Orthorhombic CoIrAl2O8 from first principles

This crystal was modelled from IrGaO4 (I41md; itself a constructed crystal) by replacing Ga by Al, then rearranging the Al and Ir atoms into a pattern of space group Cmmm, then replacing 50% of the Ir by Co in an ordered pattern.

Method
We optimised the atoms and lattice with plane-wave r2SCAN in our DFT code, keeping the symmetry. For comparison we relaxed it with PBEsol (our DFT code).

Computing times, on virtual CPUs of a shared AMD EPYC server
Method | k-points | One run
r2SCAN (our DFT code) | 8×8×8 | 2.9 min on 1 CPU
PBEsol (our DFT code) | 8×8×8 | 1.7 min on 1 CPU
OFR2 (VASP) | 8×8×8 | not given
r2SCAN+rVV10 (our DFT code) | 8×8×8 | 89 s on 1 CPU
HSE06 (VASP) | 5×5×5 | not given
One run is the wall time to compute the 12-atom cell from scratch, at fixed geometry with those k-points, plus any analysis of its bands, orbitals and charges, which differs between methods.

r2SCAN tends to overstate a metal's moments. r2SCAN often misses the gap of magnetic compounds like this one. Bulk CoIrAl2O8 was computed with parallel spins. At its relaxed geometry under PBEsol, the lower of two antiparallel starts ends within 15 meV per magnetic atom, so the true order is left open. That test may not hold for r2SCAN, which finds much larger moments.

Structure
data_CoIrAl2O8
_symmetry_space_group_name_H-M 'Immm'
_symmetry_Int_Tables_number 71
_cell_length_a 5.842
_cell_length_b 6.111
_cell_length_c 6.247
_cell_angle_alpha 90
_cell_angle_beta 90
_cell_angle_gamma 90
loop_
_atom_site_label
_atom_site_fract_x
_atom_site_fract_y
_atom_site_fract_z
O1 0 0.1986 0.5
O2 0 0.3068 0
O3 0.2573 0 0.1948
Al1 0.2442 0 0.5
Co1 0.5 0 0
Ir1 0 0 0

Properties
Formation energy (eV/atom): r2SCAN gives −1.855
Spin moment per atom (μB): r2SCAN gives 0.16, PBEsol gives 0.03
Volume per atom (Å³): r2SCAN gives 9.29
Bulk modulus (GPa): r2SCAN gives 243

It has no band gap in r2SCAN, and the states at the Fermi level are mainly O p and Ir d. The machine-learned potential MACE-MPA-0 disagrees on the bulk modulus, giving 150 GPa. The hybrid HSE06 in our DFT code has no result, as its electronic state failed the program's own checks.

Stability
At 0 K, PBEsol finds no imaginary vibration at the zone centre. Its r2SCAN energy of mixing from IrAlO4 and CoAlO4 in the Cmmm structure is −40 meV/atom.